Relaxed structures from a DFT study of CH3CH2CHC adsorbed on Sc/Si-terminated ScSi(010) (axes c < a < b)

They can include metastable forms and reference structures, such as a clean host or a free molecule. Learned potentials proposed many of the starting structures, and made any amorphous part.

A slab (C4H6Sc32Si32), relaxed in rev-vdW-DF2 with the first 32 atoms held:
74
Lattice="10.8048 0 0 -0.896 10.7675 0 0 0 25" pbc="T T F"
Sc 0.619 0.673 6
Sc 6.022 0.673 6
Sc 3.096 3.365 6
Sc 8.499 3.365 6
Sc 0.171 6.057 6
Sc 5.574 6.057 6
Sc 2.648 8.749 6
Sc 8.051 8.749 6
Si 3.321 0.673 6.562
Si 8.723 0.673 6.562
Si 0.395 3.365 6.562
Si 5.798 3.365 6.562
Si 2.873 6.057 6.562
Si 8.275 6.057 6.562
Si -0.053 8.749 6.562
Si 5.35 8.749 6.562
Si 4.559 2.019 8.182
Si 9.961 2.019 8.182
Si 1.634 4.711 8.182
Si 7.036 4.711 8.182
Si 4.111 7.403 8.182
Si 9.514 7.403 8.182
Si 1.186 10.095 8.182
Si 6.588 10.095 8.182
Sc 1.858 2.019 8.744
Sc 7.26 2.019 8.744
Sc 4.335 4.711 8.744
Sc 9.738 4.711 8.744
Sc 1.41 7.403 8.744
Sc 6.812 7.403 8.744
Sc 3.887 10.095 8.744
Sc 9.289 10.095 8.744
Sc 4.558 2.062 10.948
Sc 4.128 7.385 10.912
Sc 9.465 7.402 10.95
Sc 1.158 10.119 10.899
Sc 9.982 2.007 10.957
Sc 1.639 4.668 10.95
Sc 7.029 4.724 10.955
Sc 6.624 10.089 10.957
Si 1.333 7.333 11.4
Si 3.946 10.171 11.398
Si 7.268 2.02 11.498
Si 4.322 4.722 11.548
Si 9.737 4.706 11.498
Si 1.881 2.013 11.555
Si 6.797 7.421 11.558
Si 9.294 10.076 11.555
Si 2.618 8.762 12.664
Si 0.633 0.667 13.188
Si 6.033 0.674 13.151
Si 3.104 3.373 13.226
Si 8.507 3.361 13.176
Si 0.18 6.055 13.165
Si 5.585 6.053 13.175
Si 8.04 8.748 13.233
Sc 8.721 0.677 13.61
Sc 0.396 3.376 13.609
Sc 5.811 3.358 13.603
Sc 8.291 6.046 13.605
Sc 3.345 0.433 13.693
Sc 2.903 6.285 13.675
Sc 5.05 8.703 13.737
Sc 0.165 8.764 13.669
C 2.525 8.995 14.524
C 3.364 8.067 15.307
H 2.873 7.151 15.756
H 5.113 9.287 15.884
C 4.316 8.63 16.352
H 5.525 6.833 16.564
H 3.79 9.368 16.991
C 5.007 7.566 17.203
H 4.267 7.02 17.807
H 5.743 8.011 17.888

A slab (C4H6Sc32Si32), relaxed in rev-vdW-DF2 with the first 32 atoms held:
74
Lattice="10.8048 0 0 -0.896 10.7675 0 0 0 25" pbc="T T F"
Sc 0.619 0.673 6
Sc 6.022 0.673 6
Sc 3.096 3.365 6
Sc 8.499 3.365 6
Sc 0.171 6.057 6
Sc 5.574 6.057 6
Sc 2.648 8.749 6
Sc 8.051 8.749 6
Si 3.321 0.673 6.562
Si 8.723 0.673 6.562
Si 0.395 3.365 6.562
Si 5.798 3.365 6.562
Si 2.873 6.057 6.562
Si 8.275 6.057 6.562
Si -0.053 8.749 6.562
Si 5.35 8.749 6.562
Si 4.559 2.019 8.182
Si 9.961 2.019 8.182
Si 1.634 4.711 8.182
Si 7.036 4.711 8.182
Si 4.111 7.403 8.182
Si 9.514 7.403 8.182
Si 1.186 10.095 8.182
Si 6.588 10.095 8.182
Sc 1.858 2.019 8.744
Sc 7.26 2.019 8.744
Sc 4.335 4.711 8.744
Sc 9.738 4.711 8.744
Sc 1.41 7.403 8.744
Sc 6.812 7.403 8.744
Sc 3.887 10.095 8.744
Sc 9.289 10.095 8.744
Sc 1.602 4.708 10.947
Sc 7.059 4.699 10.918
Sc 4.087 7.43 10.898
Sc 4.57 1.992 10.958
Sc 9.947 2.023 10.954
Sc 9.554 7.401 10.95
Sc 1.194 10.073 10.954
Sc 6.581 10.146 10.95
Si 4.276 4.655 11.401
Si 6.871 7.489 11.409
Si 1.858 2.01 11.496
Si 9.734 4.718 11.539
Si 1.419 7.381 11.548
Si 3.902 10.095 11.547
Si 9.289 10.094 11.496
Si 7.24 2.036 11.557
Si 5.564 6.094 12.691
Si 3.096 3.353 13.141
Si 0.62 0.664 13.173
Si 6.017 0.687 13.229
Si 8.501 3.354 13.173
Si 0.173 6.046 13.218
Si 2.65 8.736 13.179
Si 8.049 8.742 13.166
Sc 3.312 0.67 13.602
Sc 8.732 0.655 13.601
Sc 0.404 3.352 13.599
Sc -0.068 8.746 13.605
Sc 3.112 6.048 13.697
Sc 8.107 6.01 13.658
Sc 5.337 8.56 13.657
Sc 5.815 3.687 13.773
C 5.232 6.095 14.549
C 6.36 5.611 15.352
H 7.191 6.37 15.543
H 4.613 3.504 15.891
H 6.302 2.843 16.038
C 5.541 3.506 16.503
C 6.082 4.925 16.691
H 7.013 4.875 17.28
H 5.353 5.514 17.283
H 5.264 3.022 17.451

A slab (C4H6Sc32Si32), relaxed in rev-vdW-DF2 with the first 32 atoms held:
74
Lattice="10.8048 0 0 -0.896 10.7675 0 0 0 25" pbc="T T F"
Sc 0.619 0.673 6
Sc 6.022 0.673 6
Sc 3.096 3.365 6
Sc 8.499 3.365 6
Sc 0.171 6.057 6
Sc 5.574 6.057 6
Sc 2.648 8.749 6
Sc 8.051 8.749 6
Si 3.321 0.673 6.562
Si 8.723 0.673 6.562
Si 0.395 3.365 6.562
Si 5.798 3.365 6.562
Si 2.873 6.057 6.562
Si 8.275 6.057 6.562
Si -0.053 8.749 6.562
Si 5.35 8.749 6.562
Si 4.559 2.019 8.182
Si 9.961 2.019 8.182
Si 1.634 4.711 8.182
Si 7.036 4.711 8.182
Si 4.111 7.403 8.182
Si 9.514 7.403 8.182
Si 1.186 10.095 8.182
Si 6.588 10.095 8.182
Sc 1.858 2.019 8.744
Sc 7.26 2.019 8.744
Sc 4.335 4.711 8.744
Sc 9.738 4.711 8.744
Sc 1.41 7.403 8.744
Sc 6.812 7.403 8.744
Sc 3.887 10.095 8.744
Sc 9.289 10.095 8.744
Sc 1.591 4.709 10.948
Sc 7.056 4.694 10.91
Sc 4.085 7.428 10.898
Sc 6.585 10.144 10.949
Sc 4.568 1.983 10.957
Sc 9.948 2.026 10.956
Sc 9.556 7.401 10.951
Sc 1.199 10.075 10.958
Si 4.264 4.645 11.398
Si 6.876 7.485 11.399
Si 1.857 2.012 11.499
Si 9.294 10.096 11.497
Si 7.24 2.033 11.559
Si 9.725 4.724 11.55
Si 1.418 7.381 11.555
Si 3.906 10.091 11.554
Si 5.559 6.085 12.66
Si 0.623 0.666 13.176
Si 6.021 0.681 13.232
Si 3.096 3.354 13.151
Si 8.502 3.356 13.178
Si 0.164 6.049 13.228
Si 2.656 8.735 13.189
Si 8.054 8.741 13.164
Sc 3.316 0.674 13.609
Sc 8.734 0.659 13.606
Sc 0.404 3.353 13.604
Sc -0.063 8.748 13.609
Sc 5.816 3.663 13.733
Sc 8.046 6.011 13.676
Sc 3.116 6.054 13.689
Sc 5.354 8.528 13.668
C 5.324 6.163 14.52
C 6.312 5.4 15.309
H 7.19 5.958 15.755
H 5.258 3.542 15.88
C 5.821 4.406 16.351
H 6.683 3.941 16.86
H 3.983 5.446 16.86
C 4.841 4.987 17.376
H 5.333 5.772 17.969
H 4.464 4.214 18.063

A slab (C4H6Sc32Si32), relaxed in rev-vdW-DF2 with the first 32 atoms held:
74
Lattice="10.8048 0 0 -0.896 10.7675 0 0 0 25" pbc="T T F"
Sc 0.619 0.673 6
Sc 6.022 0.673 6
Sc 3.096 3.365 6
Sc 8.499 3.365 6
Sc 0.171 6.057 6
Sc 5.574 6.057 6
Sc 2.648 8.749 6
Sc 8.051 8.749 6
Si 3.321 0.673 6.562
Si 8.723 0.673 6.562
Si 0.395 3.365 6.562
Si 5.798 3.365 6.562
Si 2.873 6.057 6.562
Si 8.275 6.057 6.562
Si -0.053 8.749 6.562
Si 5.35 8.749 6.562
Si 4.559 2.019 8.182
Si 9.961 2.019 8.182
Si 1.634 4.711 8.182
Si 7.036 4.711 8.182
Si 4.111 7.403 8.182
Si 9.514 7.403 8.182
Si 1.186 10.095 8.182
Si 6.588 10.095 8.182
Sc 1.858 2.019 8.744
Sc 7.26 2.019 8.744
Sc 4.335 4.711 8.744
Sc 9.738 4.711 8.744
Sc 1.41 7.403 8.744
Sc 6.812 7.403 8.744
Sc 3.887 10.095 8.744
Sc 9.289 10.095 8.744
Sc 4.555 1.99 10.941
Sc 9.957 2.034 10.941
Sc 1.603 4.699 10.938
Sc 7.024 4.708 10.947
Sc 4.101 7.401 10.948
Sc 9.521 7.406 10.936
Sc 1.202 10.091 10.935
Sc 6.592 10.099 10.946
Si 1.854 2.011 11.498
Si 7.255 2.015 11.507
Si 4.287 4.655 11.459
Si 9.719 4.721 11.519
Si 1.405 7.397 11.5
Si 6.822 7.415 11.459
Si 3.903 10.084 11.517
Si 9.3 10.104 11.477
Si 5.54 6.029 13
Si 2.654 8.754 13.137
Si 8.093 8.784 13.108
Si 6.029 0.649 13.179
Si 0.62 0.67 13.152
Si 3.091 3.353 13.164
Si 8.488 3.376 13.163
Si 0.155 6.059 13.174
Sc 3.311 0.67 13.584
Sc 8.73 0.678 13.581
Sc 0.393 3.354 13.581
Sc 5.795 3.369 13.583
Sc 2.848 6.037 13.595
Sc -0.04 8.753 13.576
Sc 8.152 6.112 13.666
Sc 5.437 8.622 13.739
C 6.263 6.552 14.7
H 3.273 7.314 15.348
H 3.892 5.622 15.678
C 5.442 7.122 15.7
C 3.999 6.706 15.957
H 5.95 7.45 16.62
C 3.548 6.878 17.407
H 2.502 6.568 17.544
H 3.634 7.933 17.71
H 4.179 6.281 18.081

A slab (C4H6Sc32Si32), relaxed in rev-vdW-DF2 with the first 32 atoms held:
74
Lattice="10.8048 0 0 -0.896 10.7675 0 0 0 25" pbc="T T F"
Sc 0.619 0.673 6
Sc 6.022 0.673 6
Sc 3.096 3.365 6
Sc 8.499 3.365 6
Sc 0.171 6.057 6
Sc 5.574 6.057 6
Sc 2.648 8.749 6
Sc 8.051 8.749 6
Si 3.321 0.673 6.562
Si 8.723 0.673 6.562
Si 0.395 3.365 6.562
Si 5.798 3.365 6.562
Si 2.873 6.057 6.562
Si 8.275 6.057 6.562
Si -0.053 8.749 6.562
Si 5.35 8.749 6.562
Si 4.559 2.019 8.182
Si 9.961 2.019 8.182
Si 1.634 4.711 8.182
Si 7.036 4.711 8.182
Si 4.111 7.403 8.182
Si 9.514 7.403 8.182
Si 1.186 10.095 8.182
Si 6.588 10.095 8.182
Sc 1.858 2.019 8.744
Sc 7.26 2.019 8.744
Sc 4.335 4.711 8.744
Sc 9.738 4.711 8.744
Sc 1.41 7.403 8.744
Sc 6.812 7.403 8.744
Sc 3.887 10.095 8.744
Sc 9.289 10.095 8.744
Sc 4.558 1.997 10.942
Sc 9.96 2.023 10.939
Sc 1.617 4.708 10.935
Sc 7.041 4.708 10.922
Sc 4.1 7.413 10.935
Sc 9.54 7.407 10.943
Sc 1.194 10.094 10.946
Sc 6.59 10.107 10.943
Si 1.858 2.015 11.49
Si 7.257 2.025 11.503
Si 4.315 4.667 11.464
Si 9.738 4.718 11.502
Si 1.414 7.402 11.501
Si 6.857 7.416 11.486
Si 3.896 10.094 11.508
Si 9.295 10.095 11.497
Si 5.523 6.08 12.948
Si 8.51 3.357 13.116
Si 0.624 0.674 13.162
Si 6.023 0.691 13.177
Si 3.096 3.362 13.16
Si 0.168 6.058 13.168
Si 2.651 8.751 13.183
Si 8.066 8.764 13.163
Sc 3.325 0.677 13.585
Sc 8.728 0.681 13.576
Sc 0.398 3.363 13.572
Sc 2.853 6.052 13.563
Sc -0.048 8.746 13.584
Sc 5.361 8.759 13.584
Sc 5.825 3.45 13.669
Sc 8.202 6.043 13.66
C 6.211 5.666 14.617
C 5.806 4.983 15.745
H 8.648 4.769 15.842
H 4.754 4.709 15.959
H 8.137 6.395 16.44
C 8.157 5.315 16.674
C 6.748 4.781 16.919
H 6.8 3.709 17.189
H 8.803 5.18 17.555
H 6.319 5.279 17.811
